Relaxed surfaces of BPH6 (R3)

Miller indices refer to the conventional cell with roughly a = 7.1 Å, c = 5.5 Å. A slab's termination, or an adsorbate's site, needn't be the most stable one. Unless it was free, the lattice is the bulk crystal's, which may come from another functional.

A (10-10) slab (6 B, 36 H and 6 P atoms), relaxed in r2SCAN+rVV10 with the first 20 atoms held:
48
Lattice="5.5562 0 0 0 6.8516 0 0 0 25.6568" pbc="T T F"
H 2.168 2.692 10.776
H 4.831 4.351 10.824
H 4.021 6.439 10.784
H 1.127 0.275 10.925
H 4.831 2.225 11.3
H 2.168 4.572 11.49
B 1.829 3.426 11.676
P 5.458 3.426 11.676
H 2.979 0.925 12.802
H 2.168 3.014 12.762
H 0.316 6.117 12.754
H 4.831 3.701 12.903
H 2.979 5.651 13.278
H 0.316 1.147 13.468
P 3.606 0 13.654
B 5.534 0 13.654
H 4.021 2.692 14.732
H 0.316 6.439 14.74
H 1.127 4.351 14.78
H 2.979 0.275 14.881
H 0.39 2.754 6.732
H 3.059 4.207 6.752
H 3.094 2.156 7.437
H 0.35 4.607 7.531
B 0.067 3.44 7.674
P 3.704 3.393 7.698
H 0.425 2.99 8.74
H 1.095 0.817 8.813
H 4.059 6.251 8.763
H 3.042 3.771 8.878
H 1.176 5.576 9.398
H 3.956 1.217 9.616
B 3.68 0.045 9.715
P 1.758 6.815 9.712
H 1.13 2.255 15.385
H 4.053 4.584 15.415
B 3.705 3.445 15.627
P 1.78 3.471 15.662
H 2.05 6.392 16.649
H 4.733 0.885 16.689
H 4.04 3.053 16.721
H 1.197 3.831 16.887
H 4.673 5.669 17.359
P 5.329 0.03 17.63
B 1.689 6.843 17.712
H 2.032 1.14 17.887
H 1.951 6.117 18.644
H 4.674 0.438 18.804

A (02-21) slab (4 B, 24 H and 4 P atoms), relaxed in r2SCAN+rVV10 with the first 14 atoms held:
32
Lattice="5.4193 0 0 -1.0881 5.309 0 0 0 24.7309" pbc="T T F"
P 1.376 3.298 10.815
H 3.583 2.03 10.925
H 1.57 4.69 10.851
H 0.052 3.185 11.271
B 2.694 2.223 11.723
H 2.133 1.201 12.047
H 3.932 5.28 12.054
H 3.062 2.871 12.677
P 5.174 0.2 13.432
H -0.052 1.591 13.468
H 0.873 4.241 13.542
H 3.85 0.086 13.888
B -0.015 4.434 14.34
H -0.576 3.412 14.664
H 3.167 0.55 7.007
H -0.542 5.205 7.775
H 3.897 2.312 8.042
P 3.723 0.93 8.243
B 4.183 5.236 8.769
H 2.584 0.904 9.059
H 3.76 4.15 9.09
H 1.195 3.087 9.431
H 0.34 0.525 9.697
H 1.888 2.254 15.164
H 0.34 5.088 15.286
H 4.682 1.261 15.964
H 2.857 3.914 16.168
P 2.539 2.561 16.374
B 3.952 1.389 16.925
H 1.433 2.666 17.233
H 3.39 0.373 17.252
H 4.484 1.958 17.847

A (21-31) slab (5 B, 30 H and 5 P atoms), relaxed in r2SCAN+rVV10 with the first 16 atoms held:
40
Lattice="4.3679 0 0 -1.35 8.2891 0 0 0 24.5616" pbc="T T F"
B 2.002 7.433 10.549
H 1.929 1.602 10.752
H -1.238 7.743 10.861
H 2.503 4.246 10.979
H 0.019 5.317 11.207
H 1.331 7.109 11.502
H -0.034 2.025 11.744
P 3.541 4.44 11.907
B -0.01 2.85 12.629
H 2.935 5.308 12.832
H 1.118 3.161 12.941
H -0.858 7.953 13.059
H 2.375 0.735 13.287
H 3.687 2.527 13.582
H 0.972 5.732 13.824
P 0.179 8.147 13.987
H 1.602 3.475 6.921
H -0.82 5.303 6.851
H 0.932 6.5 7.266
P 0.227 5.396 7.783
B 1.245 3.789 8.034
H 0.466 3.013 8.533
H 2.154 4.088 8.77
H 1.474 0.517 8.939
H -0.428 5.989 8.876
H 3.339 1.596 9.089
H 1.979 6.621 9.645
P 2.53 0.726 9.845
B 0.969 6.55 14.716
H 0.913 0.726 14.901
H 2.076 6.861 15.083
H 0.955 3.392 15.468
H 3.416 1.5 15.618
H 0.238 6.227 15.62
H 2.765 4.507 15.869
P 2.019 3.43 16.385
B 2.981 1.804 16.709
H 2.178 1.018 17.143
H 3.848 2.106 17.495
H 1.401 4.048 17.485

A (3-1-21) slab (5 B, 30 H and 5 P atoms), relaxed in r2SCAN+rVV10 with the first 16 atoms held:
40
Lattice="4.3679 0 0 1.35 8.2891 0 0 0 25.1459" pbc="T T F"
H 1.675 5.494 10.499
H 0.492 2.403 10.919
B 2.346 4.563 10.883
H 3.279 7.68 10.979
H 4.731 6.451 12.042
H 2.322 4.441 12.087
P 3.885 7.556 12.241
H 4.479 0.887 12.524
H 2.681 1.787 12.579
B 3.352 0.857 12.963
H 2.848 6.985 12.999
H 4.285 3.973 13.059
H 1.369 2.744 14.122
H 3.328 0.734 14.166
P 4.891 3.849 14.321
H 2.468 5.469 14.604
H 3.905 6.613 6.861
H 0.721 0.041 7.491
H 0.961 5.551 8.094
P 4.581 6.743 8.088
H 3.428 0.962 8.165
B 4.226 0.074 8.338
H 1.053 2.967 8.9
H 3.564 6.412 8.999
H 0.28 0.006 9.47
H 2.431 1.838 10.116
P 1.571 2.942 10.212
H 3.472 4.587 10.43
H 5.028 6.376 14.548
B 1.325 5.467 15
H 3.851 3.279 15.075
H 2.186 8.214 15.487
H 1.261 5.39 16.201
H 3.364 1.644 16.279
P 1.464 0.084 16.735
H 1.671 2.609 16.832
H 3.558 7.18 16.794
B 2.438 1.702 17.056
H 1.752 8.075 17.603
H 2.788 1.634 18.209

A (10-11) slab (3 B, 18 H and 3 P atoms), relaxed in r2SCAN+rVV10 with the first 8 atoms held:
24
Lattice="4.3679 0 0 -1.006 4.2505 0 0 0 25.1883" pbc="T T F"
H 0.923 2.659 10.876
H 2.375 1.067 11.201
P 1.529 1.933 11.916
H 0.492 1.065 12.297
H 3.474 3.208 12.955
B 2.346 2.966 13.323
H 1.675 3.966 13.443
H 2.322 2.271 14.313
H 2.964 2.043 6.917
H 1.266 3.389 6.933
H 0.498 0.665 7.304
P 2.341 2.992 7.743
B 0.107 0.164 8.34
H 1.708 2.183 8.692
H 3.784 0.9 9
H -0.017 3.913 8.993
H 3.666 0.714 16.133
H -0.008 3.62 16.126
H 1.89 2.245 16.573
P 0.365 0.312 16.954
B 1.484 1.724 17.59
H 3.082 3.744 17.886
H 2.355 1.205 18.243
H 0.781 2.447 18.251

A (12-32) slab (6 B, 36 H and 6 P atoms), relaxed in r2SCAN+rVV10 with the first 19 atoms held:
48
Lattice="5.4193 0 0 1.6216 7.962 0 0 0 25.49" pbc="T T F"
B 1.073 0.891 11.002
H 2.658 5.881 11.113
P 2.464 4.555 11.536
H 0.512 0.032 11.644
H 1.44 1.816 11.69
H 1.14 4.598 12.004
H 4.671 3.394 12.057
H 5.02 6.834 12.055
B 3.782 3.839 12.747
H 3.746 0.867 12.858
P 5.174 7.504 13.281
H 3.221 2.98 13.389
H 4.15 4.764 13.435
H 3.85 7.546 13.749
H 0.688 1.82 13.8
H 1.961 6.342 13.802
B 6.492 6.787 14.492
H 1.036 3.815 14.603
H 5.931 5.928 15.134
H 2.694 6.317 6.775
H 5.654 6.235 7.38
H 1.672 0.185 7.749
P 3.297 6.759 7.965
H 4.712 4.744 8.349
B 4.975 5.925 8.333
H 4.612 0.89 8.864
H 2.235 6.618 8.869
H 5.112 2.907 9.447
H 5.366 6.353 9.393
P 5.005 1.62 10.009
H 1.885 0.491 10.199
H 2.285 3.915 10.289
H 3.778 1.703 10.681
P 0.958 2.468 15.031
H 3.283 1.543 15.059
H 6.835 7.723 15.162
H 5.114 2.435 15.637
B 2.439 1.63 15.922
H 1.988 0.55 16.225
H 3.396 4.968 16.249
H 2.769 2.313 16.854
H 0.931 4.41 16.997
H 4.192 6.62 17.391
P 4.026 5.226 17.483
B 5.588 4.205 17.916
H 5.224 3.06 18.007
H 2.927 5.127 18.35
H 5.974 4.68 18.957

A (3-2-12) slab (6 B, 36 H and 6 P atoms), relaxed in r2SCAN+rVV10 with the first 21 atoms held:
48
Lattice="5.4193 0 0 -1.6216 7.962 0 0 0 26.0041" pbc="T T F"
H 1.44 6.054 10.662
B 1.073 5.006 11.142
H 1.961 4.186 11.2
P 2.464 1.341 11.676
H 0.688 7.906 11.673
H 1.14 1.772 11.864
H 3.746 6.621 12.055
H 0.512 5.155 12.204
H 4.15 3.105 12.407
H 4.671 1.238 12.945
B 3.782 2.058 12.887
H 3.398 4.958 13.418
P 3.553 6.355 13.421
H 2.228 6.786 13.609
H 1.036 3.673 13.8
H 3.221 2.207 13.949
H 1.44 0.157 14.152
B -0.549 7.071 14.632
H 0.34 6.252 14.69
H 0.688 2.01 15.163
P 0.843 3.407 15.166
H 1.711 7.172 6.811
H 0.645 0.698 7.093
H 3.088 1.048 7.908
P 2.222 7.826 7.946
H -0.881 6.867 8.028
B 0.322 0.042 8.058
H -0.039 4.296 8.606
H 1.581 7.123 8.982
H 0.524 0.593 9.116
P -0.265 4.248 9.999
H 3.851 4.773 10.068
H -0.513 2.876 10.161
H 2.628 1.585 10.294
H -0.482 3.842 15.337
H -1.147 7.202 15.664
H 2.383 5.3 15.754
H 3.175 3.465 16.058
B 2.23 4.197 16.235
H 2.62 0.873 16.627
H 1.842 4.22 17.371
H 0.149 0.535 17.504
H -0.27 2.519 17.541
P 3.145 1.032 17.922
B 5.005 1.44 18.071
H 2.227 1.939 18.47
H 1.106 7.787 18.507
H -0.197 1.472 19.259
